Relaxed structures from a DFT study of SiI3CH2CHCH2 adsorbed on Si-terminated MnP-type RhSi(011) (axes b < a < c)

They can include metastable forms and reference structures, such as a clean host or a free molecule. Learned potentials proposed many of the starting structures, and made any amorphous part.

A slab (C3H5I3Rh48Si49), relaxed in rev-vdW-DF2 with the first 48 atoms held:
108
Lattice="13.2151 0 0 -5.5688 11.9845 0 0 0 25" pbc="T T F"
Si 12.645 1.027 6
Si 5.431 1.414 6
Si 7.949 4.023 6
Si 0.735 4.41 6
Si 3.253 7.019 6
Si 9.255 7.406 6
Si -1.443 10.016 6
Si 4.559 10.403 6
Rh 10.353 0.718 6.726
Rh 1.421 2.201 6.726
Rh 5.657 3.714 6.726
Rh 9.94 5.197 6.726
Rh 0.961 6.71 6.726
Rh 5.244 8.194 6.726
Rh -3.735 9.707 6.726
Rh 0.548 11.19 6.726
Rh 3.475 0.243 6.992
Rh 7.711 1.756 6.992
Rh -1.221 3.239 6.992
Rh 3.015 4.752 6.992
Rh 7.298 6.235 6.992
Rh -1.681 7.748 6.992
Rh 2.602 9.231 6.992
Rh 6.838 10.744 6.992
Si 3.701 2.543 7.718
Si 9.702 2.93 7.718
Si -0.995 5.539 7.718
Si 5.006 5.926 7.718
Si 7.524 8.535 7.718
Si 0.31 8.922 7.718
Si 2.828 11.531 7.718
Si -4.386 11.918 7.718
Si 0.161 2.173 8.795
Si 6.162 2.559 8.795
Si 8.68 5.169 8.795
Si 1.466 5.556 8.795
Si 3.984 8.165 8.795
Si -3.23 8.552 8.795
Si -0.712 11.161 8.795
Si 5.289 11.548 8.795
Rh 6.848 0.35 9.521
Rh 11.084 1.863 9.521
Rh 2.152 3.346 9.521
Rh 6.388 4.859 9.521
Rh -2.544 6.343 9.521
Rh 1.692 7.856 9.521
Rh 5.975 9.339 9.521
Rh -3.004 10.852 9.521
Rh 4.227 1.396 9.728
Rh 8.424 2.895 9.703
Rh -0.452 4.398 9.679
Rh 3.742 5.92 9.738
Rh 8.056 7.392 9.726
Rh -0.951 8.905 9.744
Rh 3.348 10.387 9.737
Rh 7.566 11.913 9.74
Si 10.471 4.087 10.362
Si 1.936 1.08 10.469
Si 4.412 3.704 10.482
Si -0.288 6.692 10.524
Si 5.753 7.084 10.463
Si 8.256 9.698 10.481
Si 1.054 10.074 10.498
Si 9.162 0.684 10.57
Si 0.921 3.481 11.646
Si 6.95 3.751 11.624
Si 5.645 0.471 11.676
Si 11.648 0.83 11.714
Si 9.51 6.431 11.746
Si 2.28 6.791 11.682
Si 4.722 9.513 11.665
Si -2.351 9.761 11.681
Rh -1.381 3.161 12.057
Rh 7.75 1.582 12.247
Rh 9.174 4.138 12.246
Rh 7.138 6.148 12.214
Rh 3.326 0.171 12.253
Rh 3.011 4.588 12.271
Rh -1.684 7.555 12.316
Rh 2.441 9.17 12.274
Rh 6.838 10.579 12.267
Rh 0.71 1.17 12.473
Rh 5.005 2.64 12.512
Rh 0.284 5.615 12.525
Rh 4.534 7.174 12.475
Rh 8.842 8.631 12.502
Rh -0.133 10.173 12.533
Rh 4.202 11.71 12.718
Si 2.697 2.346 13.031
Si 5.24 4.962 13.032
Si 6.543 8.322 12.99
Si -4.133 10.943 13.026
Si 0.526 7.926 13.101
Si 1.867 11.367 13.095
Si -2.034 5.109 13.32
Si 9.996 2.188 13.36
C 10.019 3.067 15.134
C 10.785 4.438 15.101
H 8.941 3.297 15.242
I 5.126 10.859 15.247
H -1.441 4.322 15.58
H 10.228 5.184 15.695
I 7.181 0.662 16.284
H 11.534 2.018 16.309
C 10.457 2.263 16.368
Si 9.622 0.609 16.723
H 10.322 2.866 17.286
I 4.474 11.974 19.07

A slab (C3H5I3Rh48Si49), relaxed in rev-vdW-DF2 with the first 48 atoms held:
108
Lattice="13.2151 0 0 -5.5688 11.9845 0 0 0 25" pbc="T T F"
Si 12.645 1.027 6
Si 5.431 1.414 6
Si 7.949 4.023 6
Si 0.735 4.41 6
Si 3.253 7.019 6
Si 9.255 7.406 6
Si -1.443 10.016 6
Si 4.559 10.403 6
Rh 10.353 0.718 6.726
Rh 1.421 2.201 6.726
Rh 5.657 3.714 6.726
Rh 9.94 5.197 6.726
Rh 0.961 6.71 6.726
Rh 5.244 8.194 6.726
Rh -3.735 9.707 6.726
Rh 0.548 11.19 6.726
Rh 3.475 0.243 6.992
Rh 7.711 1.756 6.992
Rh -1.221 3.239 6.992
Rh 3.015 4.752 6.992
Rh 7.298 6.235 6.992
Rh -1.681 7.748 6.992
Rh 2.602 9.231 6.992
Rh 6.838 10.744 6.992
Si 3.701 2.543 7.718
Si 9.702 2.93 7.718
Si -0.995 5.539 7.718
Si 5.006 5.926 7.718
Si 7.524 8.535 7.718
Si 0.31 8.922 7.718
Si 2.828 11.531 7.718
Si -4.386 11.918 7.718
Si 0.161 2.173 8.795
Si 6.162 2.559 8.795
Si 8.68 5.169 8.795
Si 1.466 5.556 8.795
Si 3.984 8.165 8.795
Si -3.23 8.552 8.795
Si -0.712 11.161 8.795
Si 5.289 11.548 8.795
Rh 6.848 0.35 9.521
Rh 11.084 1.863 9.521
Rh 2.152 3.346 9.521
Rh 6.388 4.859 9.521
Rh -2.544 6.343 9.521
Rh 1.692 7.856 9.521
Rh 5.975 9.339 9.521
Rh -3.004 10.852 9.521
Rh 4.22 1.397 9.72
Rh 8.441 2.919 9.73
Rh -0.473 4.392 9.732
Rh 3.748 5.914 9.738
Rh -0.956 8.91 9.726
Rh 3.352 10.383 9.732
Rh 7.57 11.918 9.732
Rh 8.067 7.421 9.786
Si 9.12 0.705 10.471
Si 1.911 1.089 10.506
Si 4.426 3.701 10.484
Si 10.446 4.074 10.474
Si -0.263 6.699 10.475
Si 5.757 7.073 10.496
Si 8.255 9.732 10.485
Si 1.053 10.07 10.471
Si 11.707 0.758 11.632
Si 5.604 0.457 11.651
Si 0.935 3.443 11.655
Si 7.01 3.79 11.666
Si 9.431 6.402 11.658
Si 2.321 6.774 11.667
Si 4.754 9.434 11.663
Si -2.434 9.8 11.673
Rh 3.306 0.171 12.212
Rh -1.376 3.143 12.243
Rh -1.684 7.554 12.239
Rh 2.44 9.154 12.249
Rh 6.866 10.535 12.242
Rh 7.708 1.568 12.255
Rh 3.014 4.558 12.277
Rh 7.127 6.141 12.295
Rh 5.021 2.629 12.496
Rh 9.241 4.138 12.509
Rh 0.321 5.623 12.495
Rh 4.538 7.156 12.509
Rh 8.865 8.529 12.511
Rh -0.175 10.145 12.484
Rh 4.145 11.607 12.484
Rh 0.692 1.151 12.583
Si 9.928 1.923 13.021
Si -1.971 5.314 13.033
Si 0.542 7.939 13.017
Si 1.826 11.322 13.031
Si 2.74 2.308 13.064
Si 5.237 4.931 13.054
Si 6.536 8.342 13.077
Si -4.149 10.938 13.256
C -3.675 8.774 14.589
H -2.677 8.327 14.663
C -3.705 10.235 14.993
I -0.444 1.777 15.146
H 8.796 8.144 15.094
H -2.689 10.597 15.225
H 7.511 10.321 15.887
C -4.653 10.545 16.152
Si 0.934 0.357 16.725
I 3.225 1.286 16.678
H -4.404 9.929 17.037
I -0.048 0.519 18.976

A slab (C3H5I3Rh48Si49), relaxed in rev-vdW-DF2 with the first 48 atoms held:
108
Lattice="13.2151 0 0 -5.5688 11.9845 0 0 0 25" pbc="T T F"
Si 12.645 1.027 6
Si 5.431 1.414 6
Si 7.949 4.023 6
Si 0.735 4.41 6
Si 3.253 7.019 6
Si 9.255 7.406 6
Si -1.443 10.016 6
Si 4.559 10.403 6
Rh 10.353 0.718 6.726
Rh 1.421 2.201 6.726
Rh 5.657 3.714 6.726
Rh 9.94 5.197 6.726
Rh 0.961 6.71 6.726
Rh 5.244 8.194 6.726
Rh -3.735 9.707 6.726
Rh 0.548 11.19 6.726
Rh 3.475 0.243 6.992
Rh 7.711 1.756 6.992
Rh -1.221 3.239 6.992
Rh 3.015 4.752 6.992
Rh 7.298 6.235 6.992
Rh -1.681 7.748 6.992
Rh 2.602 9.231 6.992
Rh 6.838 10.744 6.992
Si 3.701 2.543 7.718
Si 9.702 2.93 7.718
Si -0.995 5.539 7.718
Si 5.006 5.926 7.718
Si 7.524 8.535 7.718
Si 0.31 8.922 7.718
Si 2.828 11.531 7.718
Si -4.386 11.918 7.718
Si 0.161 2.173 8.795
Si 6.162 2.559 8.795
Si 8.68 5.169 8.795
Si 1.466 5.556 8.795
Si 3.984 8.165 8.795
Si -3.23 8.552 8.795
Si -0.712 11.161 8.795
Si 5.289 11.548 8.795
Rh 6.848 0.35 9.521
Rh 11.084 1.863 9.521
Rh 2.152 3.346 9.521
Rh 6.388 4.859 9.521
Rh -2.544 6.343 9.521
Rh 1.692 7.856 9.521
Rh 5.975 9.339 9.521
Rh -3.004 10.852 9.521
Rh 4.23 1.398 9.718
Rh 8.442 2.92 9.736
Rh -0.472 4.387 9.727
Rh 3.748 5.91 9.729
Rh 8.046 7.391 9.732
Rh -0.952 8.912 9.731
Rh 3.35 10.384 9.729
Rh 7.589 11.939 9.786
Si 9.117 0.706 10.483
Si 1.953 1.107 10.475
Si 4.441 3.684 10.516
Si 10.447 4.081 10.477
Si -0.266 6.696 10.473
Si 5.752 7.074 10.473
Si 8.25 9.699 10.497
Si 1.055 10.07 10.471
Si 5.597 0.463 11.637
Si 11.661 0.767 11.658
Si 0.961 3.424 11.675
Si 6.995 3.796 11.663
Si 9.428 6.459 11.664
Si 2.312 6.768 11.655
Si 4.744 9.459 11.664
Si -2.403 9.777 11.662
Rh 3.286 0.173 12.194
Rh -1.391 3.155 12.242
Rh 3.019 4.558 12.242
Rh 2.434 9.152 12.25
Rh 7.694 1.575 12.267
Rh 7.126 6.161 12.257
Rh -1.679 7.566 12.251
Rh 6.828 10.552 12.291
Rh 0.616 1.15 12.517
Rh 9.227 4.161 12.498
Rh 0.323 5.616 12.491
Rh 4.527 7.167 12.482
Rh 8.841 8.632 12.511
Rh -0.174 10.151 12.48
Rh 4.122 11.624 12.513
Rh 5.025 2.627 12.601
Si 9.915 1.953 13.043
Si -1.983 5.336 13.016
Si 0.545 7.931 13.031
Si 1.819 11.317 13.033
Si 5.208 4.973 13.063
Si 6.528 8.328 13.051
Si -4.138 10.947 13.082
Si 2.736 2.312 13.224
C 0.592 1.968 14.558
H 0.033 2.912 14.583
C 2.034 2.146 14.993
H 0.024 1.171 15.06
I 5.666 1.861 15.284
H 2.429 1.186 15.374
H 2.146 4.274 15.446
C 2.317 3.305 15.951
I 5.045 5.607 16.42
Si 4.091 3.327 16.613
H 1.667 3.273 16.845
I 4.165 2.556 18.95

A slab (C3H5I3Rh48Si49), relaxed in rev-vdW-DF2 with the first 48 atoms held:
108
Lattice="13.2151 0 0 -5.5688 11.9845 0 0 0 25" pbc="T T F"
Si 12.645 1.027 6
Si 5.431 1.414 6
Si 7.949 4.023 6
Si 0.735 4.41 6
Si 3.253 7.019 6
Si 9.255 7.406 6
Si -1.443 10.016 6
Si 4.559 10.403 6
Rh 10.353 0.718 6.726
Rh 1.421 2.201 6.726
Rh 5.657 3.714 6.726
Rh 9.94 5.197 6.726
Rh 0.961 6.71 6.726
Rh 5.244 8.194 6.726
Rh -3.735 9.707 6.726
Rh 0.548 11.19 6.726
Rh 3.475 0.243 6.992
Rh 7.711 1.756 6.992
Rh -1.221 3.239 6.992
Rh 3.015 4.752 6.992
Rh 7.298 6.235 6.992
Rh -1.681 7.748 6.992
Rh 2.602 9.231 6.992
Rh 6.838 10.744 6.992
Si 3.701 2.543 7.718
Si 9.702 2.93 7.718
Si -0.995 5.539 7.718
Si 5.006 5.926 7.718
Si 7.524 8.535 7.718
Si 0.31 8.922 7.718
Si 2.828 11.531 7.718
Si -4.386 11.918 7.718
Si 0.161 2.173 8.795
Si 6.162 2.559 8.795
Si 8.68 5.169 8.795
Si 1.466 5.556 8.795
Si 3.984 8.165 8.795
Si -3.23 8.552 8.795
Si -0.712 11.161 8.795
Si 5.289 11.548 8.795
Rh 6.848 0.35 9.521
Rh 11.084 1.863 9.521
Rh 2.152 3.346 9.521
Rh 6.388 4.859 9.521
Rh -2.544 6.343 9.521
Rh 1.692 7.856 9.521
Rh 5.975 9.339 9.521
Rh -3.004 10.852 9.521
Rh 4.214 1.394 9.733
Rh 8.444 2.913 9.733
Rh -0.473 4.393 9.727
Rh 3.748 5.917 9.738
Rh -0.955 8.912 9.726
Rh 3.348 10.379 9.73
Rh 7.571 11.92 9.721
Rh 8.066 7.422 9.784
Si 9.134 0.682 10.516
Si 1.914 1.083 10.518
Si 4.425 3.702 10.481
Si 10.446 4.075 10.472
Si -0.262 6.699 10.478
Si 5.754 7.077 10.488
Si 8.267 9.731 10.475
Si 1.052 10.072 10.471
Si 5.588 0.463 11.65
Si 11.696 0.776 11.634
Si 0.929 3.456 11.657
Si 7.008 3.786 11.659
Si 9.437 6.411 11.65
Si 2.318 6.787 11.665
Si 4.747 9.46 11.655
Si -2.436 9.819 11.674
Rh -1.382 3.167 12.244
Rh -1.681 7.564 12.236
Rh 6.869 10.547 12.203
Rh 3.293 0.168 12.271
Rh 7.709 1.57 12.261
Rh 3.015 4.573 12.276
Rh 7.127 6.144 12.277
Rh 2.441 9.17 12.256
Rh 5.019 2.638 12.495
Rh 9.234 4.159 12.507
Rh 0.324 5.636 12.506
Rh 4.537 7.171 12.502
Rh 8.883 8.539 12.513
Rh -0.178 10.15 12.484
Rh 0.679 1.16 12.565
Rh 4.164 11.625 12.614
Si 9.919 1.968 13.017
Si 2.732 2.325 13.045
Si 5.239 4.943 13.047
Si -1.97 5.328 13.04
Si 0.545 7.949 13.023
Si 6.553 8.339 13.036
Si 1.803 11.343 13.028
Si -4.194 10.949 13.283
C -3.496 8.848 14.524
H -2.402 8.796 14.507
H 9.299 7.958 15.016
C -4.007 10.184 15.048
I -0.169 1.585 15.343
H 7.278 9.252 15.334
I 4.486 10.841 15.489
H -3.251 10.733 15.635
C 7.94 9.959 15.873
Si 6.789 11.382 16.328
H 8.2 9.473 16.831
I 6.654 11.652 18.776
